Relaxed structures from a DFT study of a Si dangling bond (backed by two O and one Si) near the interface of SiO2 on Si(001) (model 2)

They can include metastable forms and reference structures, such as a clean host or a free molecule. Learned potentials proposed many of the starting structures, and made any amorphous part.

A reaction's end (H6O84Si167), relaxed in HSE06:
257
Lattice="12.1738 0 0 0 12.1738 0 0.0833 -0.0539 29.9199" pbc="T T T"
H 12.103 8.159 0.072
Si 9.05 6.933 0.226
Si 7.032 10.735 0.566
Si 4.109 5.244 0.68
O 7.837 7.911 0.692
Si 0.925 0.401 0.856
O 8.605 5.556 0.944
Si 10.06 2.999 1.128
O 3.892 6.793 1.079
Si 11.146 7.741 1.108
H 3.531 1.221 1.163
Si 4.918 1.749 1.244
Si 0.016 4.089 1.247
O 2.046 11.426 1.166
Si 10.91 11.632 1.3
O 2.99 9.096 1.896
Si 7.313 8.832 1.961
Si 6.155 0.044 2.231
Si 1.132 2.332 2.318
Si 8.736 4.585 2.255
Si 4.744 3.753 2.379
Si 3.546 7.649 2.424
Si 9.924 1.141 2.513
Si 12.048 6.064 2.48
Si 10.992 9.637 2.486
Si 2.517 10.557 2.465
Si 6.739 4.268 3.546
Si 5.588 8.001 3.52
Si 9.029 9.183 3.634
Si 4.358 11.49 3.622
Si 7.93 0.657 3.653
Si 2.962 3 3.684
Si 1.796 6.674 3.705
Si 10.272 5.458 3.835
Si 0.639 10.214 3.834
Si 11.65 1.811 3.893
Si 6.131 6.124 4.899
Si 3.683 1.159 4.974
Si 7.308 2.476 4.997
Si 2.394 4.836 5.046
Si 4.943 9.713 5.024
Si 8.493 10.989 5.026
Si 9.637 7.349 5.052
Si 0.052 12.099 5.131
Si 10.972 3.656 5.165
Si 1.228 8.425 5.17
Si 5.488 1.826 6.348
Si 4.292 5.478 6.302
Si 1.899 0.558 6.41
Si 9.111 3.034 6.425
Si 7.856 6.702 6.405
Si 11.504 7.888 6.426
Si 3.107 9.09 6.402
Si 6.707 10.357 6.409
Si 10.339 11.537 6.401
Si 0.621 4.272 6.48
Si 6.098 0.011 7.734
Si 4.882 3.658 7.704
Si 3.683 7.268 7.737
Si 9.741 1.193 7.751
Si 1.253 2.396 7.753
Si 8.503 4.874 7.758
Si 12.148 6.093 7.804
Si 7.281 8.528 7.765
Si 10.942 9.727 7.772
Si 2.487 10.917 7.765
Si 7.925 0.583 9.097
Si 11.588 1.781 9.097
Si 3.067 3.035 9.094
Si 6.687 4.25 9.108
Si 10.327 5.467 9.134
Si 1.835 6.716 9.107
Si 5.465 7.915 9.122
Si 9.114 9.119 9.112
Si 0.625 10.333 9.099
Si 4.293 11.569 9.108
Si 7.293 2.393 10.44
Si 10.958 3.608 10.433
Si 2.443 4.87 10.43
Si 3.665 1.204 10.468
Si 6.101 6.097 10.459
Si 9.736 7.318 10.47
Si 1.228 8.537 10.488
Si 4.87 9.755 10.474
Si 8.532 10.945 10.471
Si 12.195 12.137 10.483
Si 1.853 0.569 11.844
Si 5.485 1.793 11.83
Si 9.13 2.976 11.767
Si 0.61 4.251 11.767
Si 4.269 5.476 11.786
Si 7.918 6.731 11.82
Si 11.552 7.94 11.835
Si 3.043 9.188 11.845
Si 6.699 10.37 11.815
Si 10.37 11.505 11.844
Si 1.255 2.441 13.115
Si 4.905 3.653 13.139
Si 8.515 4.83 13.053
Si 12.135 6.071 13.107
Si 3.678 7.325 13.104
Si 9.726 1.159 13.151
Si 7.356 8.598 13.18
Si 6.034 12.135 13.22
Si 10.988 9.725 13.298
Si 2.42 10.951 13.313
Si 11.599 1.796 14.416
Si 10.283 5.43 14.429
Si 1.804 6.74 14.366
Si 5.516 7.939 14.447
Si 7.884 0.563 14.514
Si 3.093 3.032 14.471
Si 6.747 4.275 14.472
Si 9.131 9.176 14.665
Si 0.605 10.342 14.747
Si 4.261 11.504 14.692
Si 10.972 3.599 15.741
Si 2.559 4.976 15.659
Si 7.412 2.465 15.795
Si 6.368 6.198 15.761
Si 9.415 7.119 15.827
Si 3.673 1.271 15.931
Si 12.149 0.147 15.982
Si 1.169 8.348 15.971
Si 4.878 9.576 16.013
Si 8.476 11.054 16.061
O 7.892 6.614 16.36
Si 0.617 4.471 16.904
Si 4.258 6.013 16.988
Si 5.587 1.99 17.14
Si 11.481 7.278 17.123
Si 10.102 0.277 17.217
Si 9.348 2.61 17.151
Si 3.257 8.212 17.243
Si 6.953 9.593 17.245
Si 1.792 0.912 17.309
O 12.125 5.836 17.539
O 6.138 0.808 18.137
O 5.318 3.278 18.095
H 2.144 11.962 18.214
H 6.101 10.548 18.332
Si 1.456 2.995 18.472
O 9.095 3.384 18.604
O 11.3 7.985 18.56
Si 4.278 4.384 18.671
O 3.057 8.494 18.856
O 2.887 3.604 18.974
O 9.971 10.124 19.12
Si 5.95 11.793 19.165
Si 10.5 11.627 19.368
Si 10.283 8.626 19.615
O 6.413 7.004 19.663
O 8.888 7.824 19.698
Si 7.314 8.405 19.73
O 4.455 11.676 19.692
O 0.496 2.905 19.774
O 12.055 11.702 19.868
O 4.828 4.919 20.089
Si 8.888 3.231 20.206
O 7.044 11.732 20.315
O 7.916 1.971 20.474
Si 3.004 8.336 20.468
O 9.643 0.024 20.624
Si 5.391 6.303 20.702
O 2.27 0.083 20.883
O 10.312 2.932 20.895
Si 8.159 0.485 21.043
O 8.206 4.484 20.975
O 4.124 7.284 20.994
O 1.524 7.919 20.959
O 11.11 8.754 20.988
Si 3.599 11.35 21.029
O 3.29 9.784 21.111
Si 0.69 -0.038 21.213
Si 11.886 2.783 21.169
Si 0.109 7.944 21.742
O 0.091 1.342 21.786
O 11.751 6.425 21.826
O 6.219 5.865 22.032
O 0.121 3.893 22.246
Si 7.326 4.718 22.331
O 0.61 11.02 22.347
O 4.502 11.721 22.299
H 8 0.385 22.493
O 6.64 3.309 22.766
Si 12.008 5.306 22.947
O 0.204 8.642 23.21
O 8.238 5.171 23.594
Si 12.227 10.207 23.605
Si 4.585 0.001 23.84
O 4.97 1.558 23.821
O 1.141 5.768 23.751
O 10.7 10.689 23.837
O 10.797 5.287 23.996
Si 6.133 2.611 24.135
O 3.14 11.921 24.505
Si 9.425 4.767 24.623
O 5.707 11.377 24.66
O 9.561 3.155 24.756
O 8.2 10.628 24.813
O 7.34 1.834 24.898
O 0.958 10.511 24.917
O 3.224 5.184 25.038
O 5.573 6.362 24.97
O 6.319 8.867 24.986
O 5.509 3.757 25.07
Si 9.722 11.07 25.065
O 9.674 0.515 25.247
Si 1.643 5.384 25.219
Si 6.722 10.374 25.387
Si 8.856 1.896 25.476
Si 4.737 5.088 25.503
O 0.961 3.965 25.645
Si 2.374 10.975 25.555
Si 6.033 7.588 25.908
O 3.292 9.7 25.934
O 9.198 5.446 26.079
O 1.279 6.604 26.225
O 10.293 10.166 26.272
O 2.899 2.436 26.578
O 7.365 7.215 26.738
Si 1.369 2.896 26.799
O 0.441 1.546 26.857
O 2.137 11.744 26.949
O 4.85 7.899 26.961
O 6.661 10.522 27.015
O 8.816 2.209 27.055
O 4.737 5.136 27.119
H 3.61 2.625 27.194
Si 8.271 6.001 27.286
Si 3.724 8.981 27.327
O 12.021 8.496 27.523
Si 1.087 7.416 27.614
Si 11.124 9.861 27.61
Si 0.883 0.225 27.717
O 7.303 4.787 27.77
O 11.992 11.2 27.89
O 2.423 8.271 27.965
O 5.423 2.896 28.097
O 1.153 3.68 28.177
Si 5.769 4.486 28.159
O 5.491 0.272 28.3
O 4.418 10.029 28.361
Si 5.827 10.849 28.393
O 9.288 0.139 28.543
O 9.133 6.573 28.538
Si 8.882 1.704 28.569
O 0.902 6.264 28.754
O 10.008 9.772 28.804
Si 5.857 1.656 29.06
O 1.242 0.743 29.209
O 7.45 1.801 29.3
Si 1.301 4.78 29.326
O 9.866 2.634 29.444
O 5.479 5.106 29.612
Si 9.397 11.08 29.624
O 2.865 4.731 29.794
